Relaxed point defects in Zn2SnO4 (Imma)

Each is one defect in a periodic cell, named by the atoms that it adds and removes. Nearby atoms may have rearranged, and its site needn't be the most stable one. Unless it was free, the lattice is the bulk crystal's, which may come from another functional.

One interstitial Co atom (CoO48Sn12Zn24, charge +3), loosely relaxed in r2SCAN:
85
Lattice="5.9956 0 -8.6742 5.9956 0 8.6742 2.9978 -9.3523 4.3371" pbc="T T T"
Zn 5.895 -1.513 -5.484
Sn 8.929 -6.262 -4.282
Sn 8.93 -3.092 -4.28
O 4.275 -1.568 -4.348
O 7.516 -1.558 -4.299
O 7.547 -4.677 -4.203
Zn 5.86 -4.674 -3.07
O 8.924 -9.252 -2.267
O 8.942 -6.353 -2.252
O 2.894 -0.15 -2.32
O 8.925 -0.101 -2.266
Zn 7.41 -7.806 -2.159
O 8.944 -3.003 -2.249
Zn 4.41 -1.557 -2.214
Zn 7.412 -1.547 -2.16
Zn 10.409 -7.799 -2.105
O 5.875 -6.352 -2.063
O 5.876 -3 -2.06
Zn 10.41 -1.554 -2.103
O 5.894 -0.104 -2.048
Zn 8.948 -4.681 -1.239
O 4.484 -4.678 -0.114
O 7.266 -4.678 -0.103
Sn 11.924 -9.351 0.037
O 7.299 -7.796 -0.018
O 10.536 -7.787 0.034
Sn 5.885 -6.261 -0.032
Sn 5.885 -3.094 -0.031
O 4.487 -1.568 0.002
O 7.298 -1.558 -0.019
O 10.536 -1.567 0.036
Sn 5.889 0 -0.015
Sn 11.923 -0.003 0.037
Sn 11.937 -6.251 0.097
Sn 11.937 -3.103 0.099
O 1.329 -1.573 0.06
O 10.509 -4.677 0.225
Zn 8.917 -7.842 1.17
Zn 8.915 -1.514 1.171
Zn 3.249 -4.677 1.303
Zn 2.921 -1.467 1.251
Zn 7.731 -4.68 1.783
O 6.041 -6.194 2.01
O 6.041 -3.16 2.01
O 11.757 -6.068 2.144
O 11.755 -3.285 2.145
O 9.051 -6.072 2.223
Co 10.402 -4.677 2.186
O 9.049 -3.284 2.224
O 2.779 -6.198 2.351
O 2.778 -3.157 2.352
Zn 13.079 -4.675 2.585
Zn 5.907 -7.887 3.103
Zn 5.564 -4.677 3.059
Zn 5.905 -1.467 3.101
Zn 11.892 -7.839 3.192
O 10.294 -4.677 4.145
O 7.491 -7.783 4.302
O 10.27 -7.785 4.323
Sn 8.867 -6.249 4.27
O 7.418 -4.677 4.267
Sn 8.866 -3.105 4.271
O 7.489 -1.571 4.301
Sn 8.886 0 4.321
O 4.335 -7.788 4.353
O 13.513 -7.797 4.376
O 4.336 -1.566 4.355
O 4.332 -4.677 4.479
Zn 5.985 -4.676 5.779
O 8.883 -6.324 6.296
O 8.884 -3.032 6.298
O 8.889 -9.203 6.355
Zn 7.407 -7.785 6.516
Zn 10.405 -7.797 6.456
Zn 7.41 -1.57 6.517
O 11.889 -9.25 6.625
O 5.928 -9.206 6.678
O 5.93 -6.324 6.744
O 5.931 -3.029 6.746
O 5.931 -0.147 6.676
Zn 8.819 -4.679 7.265
O 7.324 -7.781 8.733
O 10.483 -7.786 8.672
O 7.389 -4.677 8.78
Zn 8.917 -7.886 9.922

One interstitial Co atom (CoO48Sn12Zn24, charge +1, atomic moments summing to 2 μB), loosely relaxed in r2SCAN:
85
Lattice="5.9956 0 -8.6742 5.9956 0 8.6742 2.9978 -9.3523 4.3371" pbc="T T T"
Zn 6.002 -1.53 -5.54
Sn 8.992 -9.35 -4.335
O 7.597 -4.678 -4.337
O 7.594 -1.557 -4.325
O 4.402 -1.544 -4.32
Sn 8.992 -0.002 -4.335
Zn 6.016 -4.676 -3.084
O 8.987 -9.244 -2.295
O 9.003 -6.348 -2.308
O 9.002 -3.007 -2.308
O 2.986 -0.111 -2.303
O 8.987 -0.111 -2.294
Zn 7.496 -7.793 -2.167
Zn 10.484 -7.814 -2.16
Zn 7.496 -1.562 -2.168
Zn 4.492 -1.549 -2.169
Zn 10.483 -1.543 -2.16
O 5.997 -6.35 -2.046
O 5.996 -3.003 -2.046
O 5.997 -0.125 -2.027
Zn 9.048 -4.677 -1.301
O 4.574 -4.678 -0.088
O 7.381 -4.676 -0.111
O 7.386 -7.782 0.018
O 10.581 -7.808 0.001
Sn 5.964 -6.253 -0.017
Sn 11.976 -6.254 0.035
O 10.569 -4.68 0.045
Sn 5.962 -3.101 -0.019
Sn 11.974 -3.104 0.035
O 1.388 -1.557 -0.004
O 7.385 -1.574 0.018
O 4.576 -1.543 -0.017
O 10.582 -1.547 0.002
Sn 5.984 -0.002 0.005
Zn 8.999 -7.858 1.213
Zn 2.982 -1.528 1.206
Zn 9 -1.495 1.214
Zn 8.073 -4.677 1.675
Zn 4.186 -4.681 1.865
O 5.839 -6.149 2.011
O 5.825 -3.195 2.008
O 12.015 -6.155 2.067
O 12.013 -3.201 2.067
Zn 13.443 -4.676 2.209
O 2.929 -6.156 2.287
O 9.118 -6.194 2.308
Zn 10.659 -4.679 2.31
O 2.929 -3.201 2.285
O 9.122 -3.16 2.307
Zn 5.973 -7.824 3.112
Zn 12 -7.825 3.137
Zn 5.972 -1.527 3.116
Co 6.364 -4.656 3.232
O 4.396 -7.796 4.344
O 7.587 -7.779 4.322
Sn 2.998 -6.247 4.327
O 4.394 -4.678 4.345
Sn 2.997 -3.11 4.326
O 4.394 -1.56 4.345
O 7.588 -1.578 4.321
Sn 8.982 -0.001 4.342
O 10.399 -7.813 4.354
O 13.591 -7.798 4.351
Sn 9.011 -6.256 4.354
O 10.396 -4.679 4.355
Sn 9.01 -3.103 4.353
O 7.653 -4.682 4.572
Zn 5.888 -4.679 5.771
O 8.983 -9.243 6.373
O 8.996 -6.366 6.386
O 8.994 -2.99 6.386
Zn 7.492 -7.797 6.514
Zn 10.489 -7.804 6.507
Zn 7.49 -1.559 6.512
O 5.996 -9.244 6.638
O 11.991 -9.229 6.649
O 5.995 -0.113 6.637
O 5.974 -6.366 6.678
O 5.973 -2.991 6.678
Zn 8.922 -4.678 7.394
O 7.387 -7.8 8.672
O 10.573 -7.81 8.659
O 7.368 -4.678 8.689
Zn 8.98 -7.828 9.882

One interstitial Co atom (CoO48Sn12Zn24, charge +2, atomic moments summing to 2.9 μB), loosely relaxed in r2SCAN:
85
Lattice="5.9956 0 -8.6742 5.9956 0 8.6742 2.9978 -9.3523 4.3371" pbc="T T T"
Zn 7.494 -4.672 -6.501
Zn 6.002 -1.573 -5.526
O 7.568 -4.664 -4.36
Sn 8.956 -6.206 -4.293
Sn 8.993 -3.121 -4.336
O 4.369 -1.556 -4.328
O 7.616 -1.546 -4.318
Zn 5.983 -4.668 -3.135
O 8.979 -9.276 -2.267
O 8.98 -6.324 -2.268
O 9.002 -3.017 -2.296
O 3.095 -0.003 -2.317
O 8.9 -0.025 -2.329
Zn 4.472 -1.603 -2.185
Zn 7.505 -1.599 -2.183
Zn 10.492 -1.575 -2.163
Zn 7.52 -7.8 -2.131
Zn 10.465 -7.8 -2.132
O 5.979 -6.341 -2.078
O 5.981 -2.998 -2.056
O 5.977 -0.001 -2.028
Zn 9.001 -4.677 -1.188
O 10.698 -7.799 -0.092
Sn 5.941 -6.236 -0.053
O 7.343 -7.802 -0.033
O 4.576 -4.683 0.029
O 7.366 -4.691 0.009
O 10.615 -4.7 0.019
Sn 5.984 -3.129 -0.013
Sn 11.989 -3.123 0
O 1.395 -1.56 -0.023
O 4.593 -1.56 -0.042
O 7.386 -1.571 -0.037
O 10.563 -1.581 -0.022
Sn 6.001 -0.029 0.041
Sn 11.953 -0.042 0.044
Zn 2.988 -1.575 1.202
Zn 8.979 -1.578 1.207
Zn 10.095 -7.8 1.708
Co 7.654 -7.797 1.914
O 6.096 -6.247 2.022
O 11.901 -6.22 2.009
O 5.969 -3.239 2.03
O 11.998 -3.233 2.04
Zn 4.466 -4.668 2.169
Zn 7.472 -4.647 2.154
Zn 10.499 -4.648 2.154
O 8.984 -6.246 2.311
O 2.999 -6.143 2.332
O 2.991 -3.212 2.303
O 8.977 -3.249 2.283
Zn 5.989 -1.582 3.114
Zn 12.12 -7.799 3.229
Zn 5.718 -7.802 3.273
O 7.594 -7.796 4.214
O 10.383 -7.799 4.313
O 4.393 -4.686 4.312
O 7.591 -4.685 4.297
O 10.383 -4.672 4.302
Sn 8.98 -3.115 4.326
Sn 3.073 -0.025 4.278
Sn 8.937 -0.013 4.285
O 13.605 -7.799 4.408
Sn 9 -6.216 4.379
O 4.425 -1.576 4.374
O 7.569 -1.564 4.366
O 4.301 -7.8 4.457
Zn 5.985 -4.667 5.539
O 8.984 -9.25 6.386
O 8.984 -6.345 6.387
O 8.966 -3.01 6.369
Zn 7.496 -7.798 6.498
Zn 10.49 -7.797 6.496
Zn 7.465 -1.573 6.508
O 6.026 -9.254 6.587
O 11.973 -9.255 6.598
O 6.025 -6.342 6.585
O 5.991 -3.031 6.641
O 5.993 -0.102 6.67
Zn 8.989 -4.664 7.456
O 7.439 -7.799 8.65
O 10.553 -7.799 8.65
Sn 6.07 -6.221 8.615
O 7.422 -4.669 8.709
Zn 8.99 -7.799 9.903
